Relaxed structures from a DFT study of these cases:
- perovskite SrTiO3 with 1 Zr for Ti in 4 formula units; stress-free
- perovskite SrZrO3; stress-free

They can include metastable forms, forms that only their symmetry keeps from distorting, and reference structures, such as a clean host or a free molecule. Many lattices were held, and may come from another functional. Learned potentials proposed many of the starting structures, and made any amorphous part.

A crystal, started in the perovskite structure (12 O, 4 Sr, 3 Ti and 1 Zr atoms), relaxed in PBEsol with the lattice free:
20
Lattice="3.9294 3.9237 0.0074 3.9324 -3.9267 0.0007 -0.0084 -0.0067 -7.972" pbc="T T T"
O 1.605 0.055 -6.106
O 3.864 1.586 -6.052
O 3.997 -1.595 -5.883
Zr 5.884 1.937 -5.933
O 6.278 -0.078 -5.838
Ti 1.952 1.935 -5.832
O 2.039 1.82 -3.971
O 1.894 -1.82 -3.895
Sr 3.901 -0.027 -3.847
Sr 3.928 3.896 -3.84
O 3.947 -2.041 -2.06
O 5.828 0.003 -2.108
Ti 5.842 -2.018 -1.864
O 2.055 0.009 -1.85
Ti 5.843 1.9 -1.95
O 3.942 2.043 -1.9
O 5.829 -1.824 -0.026
Sr 3.888 -0.048 0
O 6.006 1.835 -0.042
Sr 3.877 3.869 -0.002

A crystal, started in the perovskite structure (12 O, 4 Sr, 3 Ti and 1 Zr atoms), relaxed in r2SCAN+rVV10 with the lattice free:
20
Lattice="3.9299 3.9286 0.0038 3.9303 -3.929 0.0003 -0.0043 -0.0034 -8.0006" pbc="T T T"
O 1.582 0.055 -6.049
O 3.861 1.571 -6.027
Zr 5.887 1.946 -5.961
O 3.994 -1.591 -5.947
O 6.279 -0.079 -5.926
Ti 1.957 1.944 -5.858
O 2.001 1.894 -3.985
O 1.931 -1.901 -3.907
Sr 3.911 -0.021 -3.868
Sr 3.925 3.907 -3.866
O 3.942 -2.064 -2.023
O 5.805 0 -2.044
Ti 5.857 1.92 -1.962
O 2.07 0.004 -1.925
Ti 1.929 1.922 -1.877
O 3.938 2.06 -1.946
O 5.863 -1.905 -0.028
Sr 3.908 -0.031 -0.014
O 5.948 1.901 -0.045
Sr 3.9 3.896 -0.014

A crystal, started in the perovskite structure (12 O, 4 Sr, 3 Ti and 1 Zr atoms), relaxed in LDA with the lattice free:
20
Lattice="3.8892 3.8808 0.0094 3.8895 -3.8811 0.0045 -0.0143 -0.0048 -7.9094" pbc="T T T"
O 1.537 0.053 -6.044
O 3.947 -1.543 -5.89
O 3.814 1.517 -5.93
Zr 5.82 1.922 -5.885
O 6.242 -0.082 -5.792
Ti 1.928 1.919 -5.799
O 1.923 -1.814 -3.859
O 1.948 1.803 -3.928
Sr 3.864 -0.019 -3.819
Sr 3.893 3.864 -3.811
O 5.728 -0.01 -2.076
O 3.891 -2.059 -1.974
Ti 5.804 -1.963 -1.856
Ti 5.804 1.912 -1.933
O 3.887 2.041 -1.938
O 2.053 -0.006 -1.838
O 5.823 -1.822 -0.008
Sr 3.866 -0.019 -0.01
Sr 7.74 -0.027 -0.015
O 5.863 1.8 -0.035

A crystal, started in the perovskite structure (SrZrO3), relaxed in PBEsol with the lattice free:
{"group": "Pnma", "cell": {"a": 5.817, "b": 8.165, "c": 5.76}, "sites": [["O", "4c", 0.0204, 0.25, 0.9225], ["O", "8d", 0.2138, 0.0411, 0.2864], ["Sr", "4c", 0.0329, 0.75, 0.5076], ["Zr", "4a", 0, 0, 0]]}

A crystal, started in the perovskite structure (SrZrO3), relaxed in r2SCAN+rVV10 with the lattice free:
{"group": "Pnma", "cell": {"a": 5.824, "b": 8.189, "c": 5.781}, "sites": [["O", "4c", 0.0187, 0.25, 0.9247], ["O", "8d", 0.214, 0.0397, 0.2862], ["Sr", "4c", 0.0307, 0.75, 0.5066], ["Zr", "4a", 0, 0, 0]]}

A crystal, started in the perovskite structure (SrZrO3), relaxed in LDA with the lattice free:
{"group": "Pnma", "cell": {"a": 5.772, "b": 8.093, "c": 5.71}, "sites": [["O", "4c", 0.0219, 0.25, 0.9197], ["O", "8d", 0.2125, 0.0426, 0.2878], ["Sr", "4c", 0.0352, 0.75, 0.5082], ["Zr", "4a", 0, 0, 0]]}
